Relaxed structures from a DFT study of interstitial O near the interface of HfO2 on Si(001)

They can include metastable forms and reference structures, such as a clean host or a free molecule. Learned potentials proposed many of the starting structures, and made any amorphous part.

A periodic cell (H4Hf39O91Si104, charge +1, net moment 1 μB), relaxed in HSE06:
238
Lattice="10.8885 0 0 0 10.8885 0 -0.3885 -0.5417 31.6355" pbc="T T T"
O 1.322 9.379 0.186
O 1.17 4.161 0.313
Si 7.629 8.418 0.404
Si 0.15 10.505 0.399
Si 5.359 10.741 0.442
Si 2.39 3.098 0.559
Si 5.821 4.995 0.733
Si 10.853 5.212 0.654
Si 2.38 8.249 0.708
Si 7.434 3.208 0.766
Si 1.214 1.342 1.681
Si 9.315 9.513 1.702
Si 6.519 1.368 1.863
Si 3.96 4.138 1.934
Si 9.287 4.063 1.938
Si 6.673 6.829 1.896
Si 3.913 9.539 1.886
Si 1.118 6.775 1.972
Si 8.001 0.014 3.116
Si 10.71 2.633 3.144
Si 2.53 0.052 3.174
Si 5.262 8.159 3.227
Si 10.608 8.184 3.201
Si 5.199 2.695 3.288
Si 2.568 5.475 3.272
Si 8.027 5.512 3.289
Si 9.338 1.339 4.537
Si 1.172 4.047 4.521
Si 6.645 9.55 4.52
Si 1.136 9.558 4.508
Si 3.849 1.354 4.621
Si 6.609 4.106 4.562
Si 3.89 6.843 4.615
Si 9.353 6.842 4.646
Si 5.267 -0.003 5.905
Si 10.679 -0.004 5.919
Si 2.502 2.732 5.95
Si 7.987 2.735 5.889
Si 10.726 5.429 5.908
Si 5.246 5.455 5.941
Si 2.491 8.207 5.907
Si 7.961 8.206 5.94
Si 1.142 1.363 7.278
Si 6.616 1.383 7.251
Si 3.878 4.096 7.294
Si 9.353 4.08 7.256
Si 1.161 6.811 7.268
Si 6.611 6.829 7.275
Si 3.883 9.54 7.25
Si 9.324 9.541 7.3
Si 2.525 0.012 8.611
Si 7.965 0.044 8.637
Si 5.257 2.73 8.64
Si 10.693 2.731 8.648
Si 2.499 5.457 8.645
Si 7.994 5.46 8.598
Si 5.224 8.178 8.616
Si 10.68 8.159 8.648
Si 6.568 9.571 9.948
Si 3.864 1.371 9.978
Si 9.339 1.381 10.006
Si 1.162 4.078 10.022
Si 6.644 4.115 9.954
Si 3.862 6.823 9.966
Si 9.333 6.779 10.005
Si 1.174 9.536 9.964
Si 10.728 0.014 11.345
Si 8.001 2.785 11.35
Si 5.215 5.433 11.277
Si 2.52 8.191 11.343
Si 7.915 8.185 11.267
Si 5.199 0.017 11.352
Si 2.533 2.711 11.397
Si 10.701 5.434 11.41
Si 6.58 1.438 12.605
Si 6.387 6.965 12.577
Si 9.342 9.485 12.581
Si 3.954 4.053 12.71
Si 1.245 6.776 12.705
Si 3.793 9.592 12.738
Si 1.182 1.347 12.783
Si 9.418 4.017 12.802
O 7.164 6.143 13.736
Si 7.982 0.051 13.813
Si 10.678 8.117 13.968
Si 5.308 2.709 14.14
Si 2.655 5.426 14.087
Si 5.1 8.206 14.064
Si 2.506 0.018 14.196
Si -0.102 2.713 14.196
Si 8.222 5.153 14.465
Si 6.677 9.559 15.104
Si 9.254 1.295 15.307
Si 1.132 9.394 15.407
Si 3.995 1.301 15.54
Si 1.338 4.103 15.513
Si 9.589 6.727 15.52
Si 3.981 6.724 15.579
Si 6.655 3.896 15.714
Si 8.114 8.308 16.425
Si 2.091 7.643 16.647
Si 10.336 10.562 16.554
Si 5.556 -0.085 16.75
Si 0.467 5.891 16.805
Si 7.699 2.17 16.866
Si 2.933 2.955 16.882
Si 5.184 5.188 17.096
O 9.162 9.47 17.167
O 6.957 7.653 17.302
O 6.67 0.968 17.367
O 4.031 4.038 17.511
O 4.966 9.837 17.935
O 10.604 0.378 18.011
H 8.423 2.693 18.043
H 2.324 8.147 18.014
O 2.357 2.294 18.249
O 0.1 5.418 18.294
O 5.742 5.748 18.522
Hf 5.986 7.963 19.054
Hf 9.242 10.201 19.308
O 7.743 8.935 19.399
Hf 1.019 1.377 19.461
O 1.69 10.277 19.536
O 3.924 7.857 19.591
Hf 3.689 9.971 19.716
O 10.59 2.811 19.776
O 8.603 6.106 19.846
O 8.105 0.86 19.896
O 4.357 1.029 19.941
O 5.997 2.986 20.041
Hf 10.142 4.828 19.995
Hf 3.974 3.139 20.265
O 10.13 8.723 20.302
O 2.513 4.53 20.511
Hf 6.859 4.918 20.477
O 5.514 9.687 20.603
O 8.533 3.743 20.681
O 6.547 7.083 20.745
O 10.509 0.353 20.767
Hf 6.268 0.845 20.788
O 2.117 1.952 21.062
O 4.842 5.026 21.074
Hf 3.352 6.586 21.153
Hf 8.406 7.822 21.173
Hf 9.228 1.972 21.393
Hf 0.87 9.554 21.478
O 0.372 5.252 21.563
O 1.536 7.622 21.585
O 2.96 10.042 21.632
O 7.636 9.868 21.883
O 7.326 1.894 22.197
O 4.075 2.847 22.273
Hf 1.681 3.789 22.306
O 4.443 7.641 22.331
O 9.161 6.33 22.417
O 6.925 4.912 22.515
O 5.252 0.422 22.644
O -0.198 2.796 22.556
Hf 3.206 0.829 22.757
O 10.202 8.718 22.845
Hf 5.718 9.081 22.765
O 3.06 5.416 22.947
Hf 0.179 6.751 23.011
Hf 5.039 4.514 23.248
O 7.442 7.944 23.244
O 1.1 -0.262 23.26
O 9.261 0.74 23.388
O 2.057 2.233 23.683
Hf 8.635 9.738 23.717
Hf 7.864 5.994 24.029
Hf 0.229 1.459 24.095
Hf 6.782 1.469 24.108
O 0.887 5.027 24.071
O 6.001 3.231 24.432
O 1.649 7.712 24.354
O 6.701 10.335 24.429
O 3.32 -0.287 24.497
O 5.761 5.977 24.524
O 9.951 6.636 24.843
O 4.999 8.57 24.76
Hf 2.633 5.979 24.96
O 3.69 4.234 25.098
O 8.57 4.406 25.225
Hf 1.675 9.56 25.275
O 0.267 2.841 25.547
O 5.132 1.311 25.588
O 8.89 9.597 25.704
O 0.753 0.386 25.797
O 8.005 1.497 25.762
Hf 10.537 4.785 25.777
O 7.676 7.032 25.848
Hf 4.803 10.25 25.9
Hf 5.701 7.236 26.109
Hf 4.403 2.979 26.407
O 3.679 6.821 26.494
O 1.432 5.647 26.555
Hf 9.435 7.758 26.575
O 0.37 8.698 26.743
O 3.076 9.475 26.791
Hf 7.82 3.275 26.855
O 5.957 4.163 26.914
O 6.249 9.176 27.052
Hf 8.042 -0.148 27.31
O 2.536 2.682 27.35
Hf 0.508 1.813 27.366
O 9.799 3.373 27.362
O 9.919 5.977 27.514
O 4.523 0.304 27.941
O 9.85 0.481 27.862
O 7.127 1.683 28.018
Hf 2.351 6.651 28.122
O 6.137 6.716 28.125
O 8.927 8.89 28.214
O 1.456 0.207 28.558
O 7.845 4.309 28.743
O 3.695 5.274 28.683
Hf -0.047 9.712 28.697
O 4.755 2.932 28.785
Hf 3.143 9.92 28.804
Hf 5.872 4.869 28.89
Hf 10.112 4.615 29.024
O 1.668 8.451 29.003
O 0.555 2.969 29.089
O 6.962 -0.458 29.185
Hf 2.527 3.612 29.162
O 1.226 5.353 29.191
Hf 6.382 8.472 29.173
Hf 5.665 1.147 29.272
O 4.409 8.454 29.267
O 7.488 7.391 30.524
O 10.215 10.253 30.518
O 4.451 -0.007 30.66
O 2.768 2.455 30.773
O 5.375 4.859 30.809
H 7.271 2.326 30.928
O 9.776 5.126 30.912
H 2.649 7.025 31.197
O 6.091 9.055 31.629

A periodic cell (H8Hf78O180Si208), relaxed in HSE06:
474
Lattice="10.8885 10.8885 0 -10.8885 10.8885 0 -0.3885 -0.5417 31.6355" pbc="T T T"
O 1.341 9.355 0.183
O 1.341 20.243 0.183
O 1.187 4.137 0.308
O 1.187 15.026 0.308
Si -3.246 8.394 0.399
Si 7.643 8.394 0.399
Si 0.17 10.481 0.406
Si -5.511 10.724 0.449
Si 5.377 10.724 0.449
Si 0.17 21.37 0.406
Si 2.406 3.072 0.557
Si 2.406 13.96 0.557
Si -0.018 5.186 0.663
Si 2.399 8.225 0.709
Si -5.05 15.857 0.736
Si 5.838 15.857 0.736
Si -0.018 16.075 0.663
Si 2.399 19.113 0.709
Si -3.44 14.071 0.768
Si 7.449 14.071 0.768
Si 1.238 1.312 1.687
Si -1.553 9.483 1.702
Si 9.335 9.483 1.702
Si 1.238 12.201 1.687
Si -1.58 4.032 1.942
Si 3.978 4.101 1.936
Si -4.189 6.798 1.9
Si 6.7 6.798 1.9
Si -6.952 9.509 1.889
Si 3.936 9.509 1.889
Si -4.346 12.229 1.871
Si 6.542 12.229 1.871
Si -1.58 14.92 1.942
Si 3.978 14.99 1.936
Si 1.143 6.747 1.976
Si 1.143 17.635 1.976
Si -2.865 10.869 3.126
Si 8.023 10.869 3.126
Si -0.156 2.604 3.155
Si -5.601 8.125 3.237
Si 5.287 8.125 3.237
Si -0.257 8.154 3.209
Si -8.335 10.907 3.187
Si 2.554 10.907 3.187
Si -0.156 13.492 3.155
Si -0.257 19.043 3.209
Si 2.592 5.442 3.279
Si -2.837 5.476 3.304
Si -5.669 13.55 3.298
Si 5.22 13.55 3.298
Si 2.592 16.33 3.279
Si -2.837 16.364 3.304
Si 1.197 4.015 4.534
Si -4.217 9.514 4.532
Si 1.16 9.523 4.523
Si 6.672 9.514 4.532
Si -1.526 12.192 4.549
Si 9.362 12.192 4.549
Si 1.197 14.904 4.534
Si 1.16 20.412 4.523
Si 3.916 6.806 4.628
Si -7.013 12.207 4.637
Si 3.875 12.207 4.637
Si -4.257 14.955 4.579
Si 6.631 14.955 4.579
Si 3.916 17.695 4.628
Si -1.504 6.807 4.662
Si -1.504 17.695 4.662
Si -0.127 5.397 5.93
Si 2.52 8.169 5.923
Si -5.594 10.844 5.921
Si -0.185 10.849 5.93
Si 5.295 10.844 5.921
Si 10.704 10.849 5.93
Si -2.882 13.577 5.909
Si 8.007 13.577 5.909
Si -0.127 16.286 5.93
Si 2.52 19.057 5.923
Si 2.525 2.697 5.961
Si 5.271 5.416 5.957
Si -2.901 8.17 5.952
Si 7.988 8.169 5.952
Si 2.525 13.585 5.961
Si 5.272 16.304 5.957
Si 1.164 1.33 7.291
Si -1.518 4.05 7.265
Si 3.903 4.055 7.313
Si -4.255 6.794 7.29
Si 1.205 6.772 7.303
Si 6.634 6.794 7.29
Si -6.976 9.499 7.272
Si -1.535 9.504 7.316
Si 3.913 9.499 7.272
Si 9.353 9.504 7.316
Si -4.246 12.218 7.285
Si 1.164 12.219 7.291
Si 6.643 12.218 7.285
Si -1.518 14.939 7.265
Si 3.903 14.944 7.313
Si 1.205 17.66 7.303
Si -0.179 2.699 8.647
Si -2.874 5.426 8.61
Si -5.634 8.133 8.643
Si 5.254 8.133 8.643
Si -8.337 10.863 8.617
Si 2.552 10.863 8.617
Si -0.179 13.588 8.647
Si -2.874 16.314 8.61
Si 2.557 5.419 8.685
Si -0.177 8.127 8.659
Si -2.899 10.863 8.674
Si 7.989 10.863 8.674
Si -5.612 13.573 8.654
Si 5.277 13.573 8.654
Si 2.557 16.308 8.685
Si -0.177 19.015 8.659
Si -1.529 1.351 10.01
Si 1.178 4.043 10.027
Si -4.231 4.081 9.967
Si -6.956 6.776 10.034
Si -1.535 6.754 10.014
Si 3.933 6.776 10.034
Si -9.677 9.499 9.98
Si -4.289 9.491 10.013
Si 1.211 9.499 9.98
Si 6.6 9.491 10.013
Si -7.002 12.209 9.999
Si -1.529 12.239 10.01
Si 3.887 12.209 9.999
Si 1.178 14.932 10.027
Si -4.231 14.969 9.967
Si -1.535 17.642 10.014
Si -0.135 -0.012 11.329
Si -2.875 2.75 11.339
Si -2.945 8.087 11.348
Si 7.944 8.087 11.348
Si -0.135 10.876 11.329
Si -2.875 13.638 11.339
Si 2.54 2.672 11.383
Si -5.585 5.393 11.37
Si -0.169 5.408 11.397
Si 5.303 5.393 11.37
Si -8.33 8.15 11.36
Si 2.559 8.15 11.36
Si -5.664 10.851 11.372
Si 5.224 10.851 11.372
Si 2.54 13.56 11.383
Si -0.169 16.296 11.397
Si -1.537 9.489 12.574
Si 9.351 9.489 12.574
Si -4.31 12.314 12.613
Si 6.578 12.314 12.613
Si 3.934 4.025 12.707
Si 1.239 6.766 12.713
Si 3.934 14.914 12.707
Si 1.239 17.654 12.713
Si 1.19 1.32 12.779
Si -1.527 4.058 12.782
Si -4.265 6.727 12.791
Si 6.624 6.727 12.791
Si -7.01 9.484 12.778
Si 3.879 9.484 12.778
Si 1.191 12.208 12.779
Si -1.527 14.946 12.782
Si -2.906 10.928 13.794
Si 7.983 10.928 13.794
Si -0.202 8.144 13.943
Si -0.202 19.033 13.943
Si 2.641 5.404 14.078
Si -5.671 8.081 14.126
Si 5.217 8.081 14.126
Si -5.622 13.58 14.117
Si 5.266 13.58 14.117
Si 2.641 16.292 14.078
Si -0.131 2.721 14.154
Si -2.895 5.37 14.192
Si -8.351 10.856 14.18
Si 2.538 10.856 14.18
Si -0.131 13.61 14.154
Si -2.895 16.258 14.192
Si -4.217 9.592 15.137
Si 6.672 9.592 15.137
Si -1.651 1.316 15.282
Si -1.651 12.204 15.282
Si -1.426 6.768 15.394
Si -9.775 9.416 15.411
Si 1.113 9.416 15.411
Si -1.426 17.657 15.394
Si 1.302 4.09 15.498
Si -6.93 12.191 15.542
Si 3.958 12.191 15.542
Si 1.302 14.978 15.498
Si -4.3 4.024 15.582
Si -6.969 6.714 15.611
Si 3.919 6.714 15.611
Si -4.3 14.912 15.582
Si -2.782 8.347 16.421
Si 8.106 8.347 16.421
Si -0.569 10.595 16.547
Si 10.319 10.595 16.547
Si 1.982 7.61 16.629
Si 1.982 18.499 16.629
Si 0.328 5.862 16.699
Si -5.343 10.874 16.734
Si 5.545 10.874 16.734
Si 0.328 16.75 16.699
Si -3.214 13.179 16.755
Si 7.675 13.179 16.755
Si 2.905 2.961 16.871
Si 2.905 13.849 16.871
Si 5.136 5.199 17.088
Si 5.136 16.087 17.088
O -1.719 9.487 17.188
O 9.17 9.487 17.188
O -3.91 7.66 17.323
O 6.978 7.66 17.323
O -4.259 11.999 17.295
O 6.63 11.999 17.295
O 4.024 4.014 17.541
O 4.024 14.902 17.541
H -2.518 2.83 17.947
H -2.518 13.719 17.947
O -0.3 0.413 18.01
H 2.187 8.039 18.03
O -5.892 9.906 17.954
O 4.997 9.906 17.954
O -0.3 11.301 18.01
H 2.187 18.927 18.03
O -0.034 5.414 18.206
O -0.034 16.302 18.206
O 2.338 2.313 18.256
O 2.338 13.201 18.256
O -5.166 5.754 18.512
O 5.723 5.754 18.512
Hf -4.914 7.999 19.028
Hf 5.974 7.999 19.028
Hf -1.664 10.228 19.3
Hf 9.225 10.228 19.3
Hf 0.996 1.397 19.448
O -3.17 8.975 19.407
O 7.718 8.975 19.407
Hf 0.996 12.285 19.448
O -9.213 10.3 19.536
O 1.675 10.3 19.536
O -6.98 7.899 19.573
O 3.908 7.899 19.573
Hf -7.208 10.006 19.705
Hf 3.68 10.006 19.705
O -0.315 2.836 19.779
O -0.315 13.725 19.779
O -2.309 6.143 19.857
O -2.807 11.778 19.886
O 8.082 11.778 19.886
O -6.559 11.956 19.944
O 4.33 11.956 19.944
O -2.309 17.032 19.857
Hf -0.774 4.854 19.957
O -4.918 13.901 20.049
O 5.97 13.901 20.049
Hf -0.774 15.743 19.957
Hf -6.947 14.062 20.221
Hf 3.941 14.062 20.221
O -0.781 8.75 20.306
O -0.781 19.639 20.306
O 2.485 4.568 20.489
Hf -4.058 4.953 20.453
O 2.485 15.457 20.489
Hf -4.058 15.842 20.453
O -2.381 3.773 20.648
O -5.398 9.732 20.617
O 5.49 9.732 20.617
O -2.382 14.661 20.648
O -4.371 7.118 20.73
O 6.518 7.118 20.73
O -0.4 0.38 20.767
O -0.4 11.268 20.767
Hf -4.643 11.786 20.781
Hf 6.245 11.786 20.781
O 4.816 5.062 21.056
Hf 3.339 6.623 21.136
O -8.799 12.872 21.054
O 2.089 12.872 21.054
O 4.816 15.95 21.056
Hf 3.339 17.512 21.136
Hf -2.511 7.848 21.168
Hf -2.511 18.736 21.168
Hf -1.677 2.008 21.374
Hf -1.677 12.896 21.374
O 0.341 5.28 21.538
Hf -10.034 9.583 21.471
Hf 0.854 9.583 21.471
O 0.341 16.168 21.538
O 1.518 7.65 21.576
O -7.945 10.078 21.628
O 2.944 10.078 21.628
O 1.518 18.538 21.576
O -3.27 9.893 21.891
O 7.618 9.893 21.891
O -3.57 12.82 22.192
O 7.318 12.82 22.192
O -6.851 13.779 22.246
O 4.038 13.779 22.246
Hf 1.659 3.817 22.282
O -6.466 7.676 22.323
O 4.423 7.676 22.323
Hf 1.659 14.705 22.282
O -1.749 6.362 22.423
O -1.749 17.25 22.423
O -3.987 4.944 22.499
O -3.987 15.833 22.499
O -0.223 2.824 22.553
O -5.649 11.363 22.645
O 5.24 11.363 22.645
O -0.223 13.713 22.553
Hf -7.697 11.759 22.739
Hf 3.192 11.759 22.739
Hf -5.189 9.118 22.756
Hf 5.7 9.118 22.756
O 3.037 5.448 22.932
O -0.698 8.744 22.851
O 3.037 16.336 22.932
O -0.698 19.633 22.851
Hf 0.16 6.773 22.997
Hf 0.16 17.661 22.997
O -3.472 7.966 23.241
O 7.416 7.966 23.241
Hf -5.874 15.429 23.225
Hf 5.015 15.429 23.225
O -9.805 10.652 23.257
O 1.083 10.652 23.257
O -1.65 11.652 23.395
O 9.239 11.652 23.395
O 2.036 2.264 23.671
Hf -2.268 9.759 23.714
Hf 8.62 9.759 23.714
O 2.036 13.152 23.671
Hf -3.047 6.014 24.022
Hf -3.047 16.902 24.022
Hf 0.211 1.485 24.085
O 0.868 5.053 24.059
Hf -4.115 12.382 24.101
Hf 0.211 12.373 24.085
Hf 6.774 12.382 24.101
O 0.868 15.941 24.059
O 1.636 7.737 24.345
O 1.636 18.626 24.345
O -4.211 10.361 24.425
O 6.677 10.361 24.425
O -4.925 14.134 24.407
O 5.963 14.134 24.407
O -5.146 5.996 24.519
O 5.742 5.996 24.519
O -7.577 10.638 24.489
O 3.311 10.638 24.489
O -0.951 6.655 24.841
O -5.908 8.591 24.759
O 4.98 8.591 24.759
O -0.951 17.544 24.841
Hf 2.616 6.004 24.947
Hf 2.616 16.892 24.947
O 3.67 4.259 25.086
O 3.67 15.147 25.086
O -2.336 4.423 25.224
O -2.336 15.311 25.224
Hf -9.223 9.588 25.26
Hf 1.665 9.588 25.26
O 0.253 2.863 25.541
O 0.253 13.752 25.541
O -5.755 12.223 25.605
O 5.133 12.223 25.605
O -2.025 9.614 25.704
O 8.864 9.614 25.704
Hf -0.367 4.807 25.771
O -3.228 7.049 25.844
O -10.149 11.299 25.789
O 0.739 11.299 25.789
O -2.9 12.406 25.766
O 7.989 12.406 25.766
Hf -0.367 15.696 25.771
O -3.228 17.937 25.844
Hf -6.096 10.273 25.895
Hf 4.793 10.273 25.895
Hf -5.202 7.257 26.105
Hf 5.686 7.257 26.105
Hf -6.494 13.896 26.394
Hf 4.394 13.896 26.394
O 1.419 5.666 26.547
O -7.223 6.835 26.489
O 3.666 6.835 26.489
O 1.419 16.555 26.547
Hf -1.466 7.776 26.569
Hf -1.466 18.665 26.569
O 0.353 8.724 26.726
O 0.353 19.613 26.726
O -7.825 9.496 26.78
O 3.063 9.496 26.78
Hf -3.073 3.288 26.864
O -4.935 4.177 26.909
Hf -3.073 14.176 26.864
O -4.935 15.066 26.909
O -4.656 9.191 27.052
O 6.233 9.191 27.052
O 2.528 2.697 27.344
Hf -2.859 10.754 27.315
Hf 8.03 10.754 27.315
O 2.528 13.586 27.344
Hf 0.499 1.83 27.358
O -1.094 3.391 27.362
Hf 0.499 12.718 27.358
O -1.094 14.28 27.362
O -0.979 5.996 27.513
O -0.979 16.884 27.513
O -1.048 0.498 27.862
O -6.373 11.199 27.948
O 4.516 11.199 27.948
O -1.048 11.386 27.862
O -3.761 12.585 28.033
O 7.127 12.585 28.033
O -4.767 6.729 28.123
Hf 2.346 6.658 28.118
O 6.122 6.729 28.123
Hf 2.346 17.547 28.118
O -1.969 8.906 28.212
O 8.919 8.906 28.212
O -9.439 11.108 28.55
O 1.45 11.108 28.55
O -3.05 4.324 28.744
O 3.691 5.28 28.681
Hf -0.055 9.726 28.69
O -3.05 15.213 28.744
O 3.691 16.168 28.681
Hf -0.055 20.614 28.69
Hf -7.754 9.928 28.794
Hf 3.134 9.928 28.794
O -6.139 13.83 28.777
O 4.749 13.83 28.777
Hf -5.023 4.88 28.893
Hf -5.023 15.768 28.893
Hf -0.778 4.628 29.025
O -9.231 8.457 28.985
O 1.657 8.457 28.985
Hf -0.778 15.517 29.025
O 0.551 2.978 29.086
O 0.551 13.866 29.086
Hf 2.524 3.614 29.163
O 1.221 5.361 29.186
Hf -4.518 8.479 29.182
Hf 6.371 8.479 29.182
O -3.934 10.437 29.184
O 6.954 10.437 29.184
Hf 2.524 14.503 29.163
O 1.221 16.249 29.186
O -6.494 8.458 29.262
O 4.394 8.458 29.262
Hf -5.232 12.045 29.28
Hf 5.657 12.045 29.28
O -3.4 7.375 30.509
O 7.488 7.375 30.509
O -0.655 10.238 30.523
O 10.234 10.238 30.523
O -6.42 10.88 30.672
O 4.469 10.88 30.672
O -5.507 4.845 30.812
O -8.114 13.329 30.761
O 2.775 13.329 30.761
O -5.507 15.733 30.812
O -1.099 5.107 30.921
H -3.615 13.189 30.927
H 7.274 13.189 30.927
O -1.099 15.995 30.921
H 2.661 7.007 31.19
H 2.661 17.896 31.19
O -4.787 9.033 31.613
O 6.101 9.033 31.613
